Relaxed structures from a DFT study of these cases:
- tetrakis(dimethylamido)hafnium adsorbed on a full inhibitor layer of butyltrihydroxysilane (bound by Si(nBu)(OH)3 + H* → SiC4H11O2* + H2O; 2.8 per nm²) on amorphous SiO2 with 4.1 OH per nm²
- the reaction O-H* + Hf(NMe2)4 → O-Hf(NMe2)3* + HNMe2 (Hf(NMe2)4 = tetrakis(dimethylamido)hafnium) at a full inhibitor layer of butyltrihydroxysilane (bound by Si(nBu)(OH)3 + H* → SiC4H11O2* + H2O; 2.8 per nm²) on amorphous SiO2 with 4.1 OH per nm²
- the reaction [C4H10O2Si]H* + Hf(NMe2)4 → [C4H10O2Si]Hf(NMe2)3* + HNMe2 (Hf(NMe2)4 = tetrakis(dimethylamido)hafnium) at a full inhibitor layer of butyltrihydroxysilane (bound by Si(nBu)(OH)3 + H* → SiC4H11O2* + H2O; 2.8 per nm²) on amorphous SiO2 with 4.1 OH per nm²
- tetrakis(dimethylamido)hafnium adsorbed on a full inhibitor layer of butyltrihydroxysilane (bound by Si(nBu)(OH)3 + H* → SiC4H11O2* + H2O; 2.8 per nm²), less one molecule per cell, on amorphous SiO2 with 4.1 OH per nm²
- the reaction O-H* + Hf(NMe2)4 → O-Hf(NMe2)3* + HNMe2 (Hf(NMe2)4 = tetrakis(dimethylamido)hafnium) at a full inhibitor layer of butyltrihydroxysilane (bound by Si(nBu)(OH)3 + H* → SiC4H11O2* + H2O; 2.8 per nm²), less one molecule per cell, on amorphous SiO2 with 4.1 OH per nm²
- the reaction [C4H10O2Si]H* + Hf(NMe2)4 → [C4H10O2Si]Hf(NMe2)3* + HNMe2 (Hf(NMe2)4 = tetrakis(dimethylamido)hafnium) at a full inhibitor layer of butyltrihydroxysilane (bound by Si(nBu)(OH)3 + H* → SiC4H11O2* + H2O; 2.8 per nm²), less one molecule per cell, on amorphous SiO2 with 4.1 OH per nm²

They can include metastable forms and reference structures, such as a clean host or a free molecule. Learned potentials proposed many of the starting structures, and made any amorphous part.

A slab (C12H42O66Si32), relaxed in r2SCAN+rVV10 with the first 34 atoms held:
152
Lattice="12.0481 0 0 -0.1842 12.0409 0 0 0 30" pbc="T T F"
H 6.495 8.504 6
H 1.397 2.37 6.221
H 5.891 4.253 6.189
H 11.44 11.547 6.235
O 0.269 11.591 6.618
O 0.771 2.226 6.933
O 8.161 3.645 7.092
H 10.633 4.226 7.212
Si 6.606 3.958 7.436
Si 6.571 8.685 7.449
Si 0.771 0.764 7.654
O 7.192 10.182 7.744
H 2.94 4.14 7.884
Si 9.444 3.98 8.027
O 5.941 2.668 8.148
O 7.549 7.546 8.092
O 5.076 8.57 8.086
O 2.237 0.405 8.21
O 6.488 5.182 8.481
O 9.145 0.083 8.704
O 11.695 0.874 8.784
O 9.067 5.368 8.81
O 3.884 10.753 8.875
O 9.703 2.679 8.951
Si 7.654 6.183 8.968
Si 7.948 10.878 9.001
Si 3.326 0.06 9.346
Si 10.2 1.178 9.301
Si 4.285 9.267 9.312
O 8.806 9.659 9.647
O 2.968 8.441 9.835
O 6.863 11.426 10.101
O 5.329 9.28 10.562
O 2.308 11.819 10.685
Si 3.011 4.313 9.323
O 3.045 5.908 9.433
O 4.471 1.161 9.655
Si 5.35 2.517 9.66
O 4.368 3.743 9.987
O 1.784 3.653 10.148
O 7.338 6.444 10.53
Si 2.867 7.018 10.562
O 6.508 2.628 10.803
O 10.316 1.091 10.905
O 1.417 6.776 11.247
Si 9.191 9.493 11.222
O 11.704 3.286 11.502
O 10.659 10.058 11.512
O 4.144 7.026 11.569
Si 1.276 3.332 11.655
O 9.018 7.983 11.742
Si 7.08 11.493 11.705
O 9.002 3.186 11.766
Si 10.426 2.383 11.88
Si 4.98 8.386 11.918
Si 7.569 2.444 12.011
Si 7.695 7.069 11.972
Si 2 0.305 12.132
O 7.911 0.871 12.085
O 8.157 10.369 12.108
O 1.956 1.938 12.159
O 0.309 11.848 12.367
O 6.422 7.941 12.513
O 1.631 4.584 12.658
Si 1.144 6.146 12.718
O 5.818 11.296 12.69
Si 11.391 10.654 12.825
O 3.983 9.242 12.863
O 8.075 5.941 13.054
O 11.66 6.209 13.274
O 2.736 11.612 13.251
O 10.689 1.924 13.394
O 0.177 9.395 13.397
O 7.031 2.816 13.507
O 1.898 7.213 13.7
H 5.633 4.387 13.771
Si 3.35 10.272 13.946
O 10.332 11.327 13.879
O 5.164 5.16 14.109
H 9.982 3.918 14.277
Si 5.92 11.286 14.343
Si 1.107 8.49 14.369
H 7.945 10.317 14.363
Si 10.293 0.796 14.49
Si 8.549 5.663 14.581
O 9.168 4.15 14.738
O 8.743 1.089 14.835
O 6.184 0.762 14.852
Si 7.33 1.892 14.858
Si 11.333 6.456 14.877
O 2.254 9.505 14.878
O 7.118 10.335 14.857
O 4.536 10.716 14.932
H 1.085 3.441 14.961
O 9.74 6.688 15.011
H 5.645 8.101 14.961
O 1.33 2.532 15.168
O 0.077 7.785 15.415
O 11.889 5.092 15.54
Si 5.662 5.794 15.527
H 4.044 7.606 15.482
O 7.316 5.763 15.589
C 5.109 7.532 15.727
O 11.226 1.004 15.767
O 7.114 2.735 16.201
H 2.326 0.231 16.415
Si 0.49 1.809 16.367
H 11.861 4.739 16.444
H 9.406 3.722 16.526
H 4.939 3.966 16.589
O 5.108 4.892 16.789
H 0.15 10.854 16.906
H 5.367 9.251 16.996
H 7.764 11.837 16.986
C 5.383 8.161 17.103
H 8.414 9.408 17.076
C 1.587 0.553 17.159
O 11.979 2.977 17.37
O 9.342 3.329 17.415
H 6.397 7.912 17.439
H 9.515 0.288 17.587
H 11.026 2.956 17.599
Si 7.799 2.819 17.714
H 10.015 9.879 17.654
H 2.395 10.099 17.731
C 0.671 11.371 17.722
H 3.369 7.994 17.815
C 8.5 0.023 17.904
H 2.162 1.047 17.951
C 8.998 9.634 17.972
H 6.342 4.465 18.109
H 0.391 8.617 18.082
C 4.378 7.764 18.177
H 4.405 6.684 18.337
C 1.596 10.386 18.424
H -0.116 11.687 18.42
C 7.851 1.21 18.621
O 6.942 3.872 18.588
H 9.052 8.726 18.576
C 8.376 10.792 18.743
H 6.823 0.961 18.909
C 0.859 9.148 18.916
H 7.363 10.523 19.065
H 2.087 10.889 19.265
H 1.529 8.453 19.424
H 4.585 9.575 19.352
C 4.635 8.492 19.489
H 8.373 1.407 19.568
H 0.066 9.419 19.618
H 8.946 10.987 19.658
H 5.628 8.252 19.878
H 3.906 8.219 20.254
